Relaxed surfaces of CdZn3Ag2Ga2S8 (P-4)

Miller indices refer to the conventional cell with roughly a = 5.5 Å, c = 11.0 Å. A slab's termination, or an adsorbate's site, needn't be the most stable one. Unless it was free, the lattice is the bulk crystal's, which may come from another functional.

A (102) slab (6 Ag, 3 Cd, 6 Ga, 24 S and 9 Zn atoms), relaxed in r2SCAN+rVV10 with the first 16 atoms held:
48
Lattice="5.6076 0 0 0 15.4639 0 0 0 24.3095" pbc="T T F"
Ag 0 3.424 11.11
S 4.019 5.382 11.096
S 4.233 9.434 11.061
S 4.109 1.393 11.168
Cd 0 7.33 11.152
Ga 0 11.241 11.2
Zn 0 15.062 11.152
S 4.317 13.117 11.28
S 1.499 14.984 12.946
Ga 2.804 1.386 13.035
S 1.589 3.308 13.064
Zn 2.804 5.297 13.083
Ag 2.804 9.203 13.125
S 1.291 11.224 13.077
Zn 2.804 13.029 13.083
S 1.374 7.129 13.249
S 4.34 13.487 6.848
S 3.792 9.487 7.03
S 4.119 5.361 7.29
S 4.172 1.635 7.368
Ag 5.205 7.614 7.695
Cd 5.246 11.294 7.677
Ga 5.242 15.211 7.791
Zn 5.261 3.572 7.943
Ag 3.064 13.212 9.031
S 1.554 3.559 9.133
Ga 2.848 5.495 9.119
Zn 2.871 9.338 9.092
Zn 2.765 1.601 9.249
S 1.579 7.378 9.18
S 1.336 15.18 9.228
S 1.424 11.244 9.406
S 4.09 1.268 14.915
S 4.238 5.344 14.952
Zn 5.582 11.029 15.009
S 4.154 12.901 14.99
Ga 0.04 7.116 15.122
S 4.378 9.071 15.087
Cd 0.103 3.291 15.201
Ag 0.255 14.874 15.189
Zn 2.464 9.033 16.284
Ga 2.457 12.91 16.429
Zn 2.448 1.229 16.504
Ag 2.353 5.024 16.613
S 1.404 11.01 16.873
S 1.279 7.27 16.983
S 1.324 2.939 17.329
S 1.615 14.703 17.315

A (101) slab (12 Ag, 6 Cd, 12 Ga, 48 S and 18 Zn atoms), relaxed in r2SCAN+rVV10 with the first 42 atoms held:
96
Lattice="11.2152 0 0 0 12.0332 0 0 0 29.3393" pbc="T T F"
S 4.019 4.943 11.52
S 9.626 4.943 11.52
S 1.291 11.112 11.522
S 6.899 11.112 11.522
Ag 0 3.093 12.161
Ag 5.608 3.093 12.161
Ag 2.804 9.214 12.216
Ag 8.411 9.214 12.216
S 4.109 1.189 12.868
S 9.717 1.189 12.868
S 1.374 7.289 12.999
S 6.982 7.289 12.999
Zn 2.804 5.5 13.429
Zn 8.411 5.5 13.429
Zn 0 11.517 13.429
Zn 5.608 11.517 13.429
S 1.589 3.611 14.05
S 7.197 3.611 14.05
S 4.317 9.715 14.174
S 9.924 9.715 14.174
Ga 2.804 1.781 14.639
Ga 8.411 1.781 14.639
Ga 0 7.913 14.7
Ga 5.608 7.913 14.7
S 4.233 6.157 15.148
S 9.841 6.157 15.148
S 1.499 12.018 15.153
S 7.106 12.018 15.153
Cd 0 4.194 15.91
Cd 5.608 4.194 15.91
Zn 2.804 10.21 15.91
Zn 8.411 10.21 15.91
S 4.019 2.33 16.482
S 9.626 2.33 16.482
S 1.291 8.499 16.484
S 6.899 8.499 16.484
Ag 0 0.48 17.123
Ag 5.608 0.48 17.123
Ag 2.804 6.601 17.178
Ag 8.411 6.601 17.178
S 4.109 10.608 17.83
S 9.717 10.608 17.83
S 4.255 3.96 7.848
S 1.05 9.801 7.847
S 9.581 3.653 7.853
S 6.983 9.984 7.902
Ag 11.198 5.32 8.017
Ag 2.69 11.463 8.035
S 7.162 6.236 8.916
Zn 8.051 8.343 8.938
Zn 2.551 8.523 8.929
Zn 5.392 2.456 8.957
S 9.779 0.217 9.129
Zn 10.852 2.202 9.06
S 1.779 6.357 9.082
S 4.415 0.39 9.289
Ga 2.975 4.421 9.561
Ga 8.409 4.489 9.624
Ga 5.764 10.559 9.618
Ga 11.153 10.566 9.715
S 1.566 2.638 10.167
S 9.893 8.727 10.242
S 4.334 8.831 10.237
S 7.205 2.628 10.266
Zn 8.429 0.715 10.948
Cd 0.046 6.738 10.94
Cd 5.666 6.726 10.871
Zn 2.787 0.789 10.983
S 1.4 4.66 17.906
S 6.952 4.663 18.011
Zn 5.574 8.906 18.334
Zn 8.422 2.893 18.405
Zn 2.859 2.961 18.437
Zn 0.003 8.941 18.411
S 1.672 0.988 18.961
S 7.25 0.962 19.035
S 10.022 6.999 19.094
S 4.341 7.106 19.121
Ga 2.781 11.121 19.64
Ga 5.541 5.238 19.749
Ga 8.531 11.168 19.708
Ga 0.188 5.221 19.763
S 7.177 9.317 20.011
S 10.055 3.352 20.067
S 1.364 9.458 20.201
S 4.115 3.58 20.288
Zn 8.157 7.256 20.326
Zn 2.407 7.429 20.335
Cd 5.254 1.393 20.418
Cd 11.04 1.036 20.565
Ag 8.371 4.385 21.314
Ag 5.487 10.274 21.313
S 1.401 5.817 21.477
S 6.715 6.019 21.565
S 9.554 11.53 21.614
S 3.759 11.816 21.588
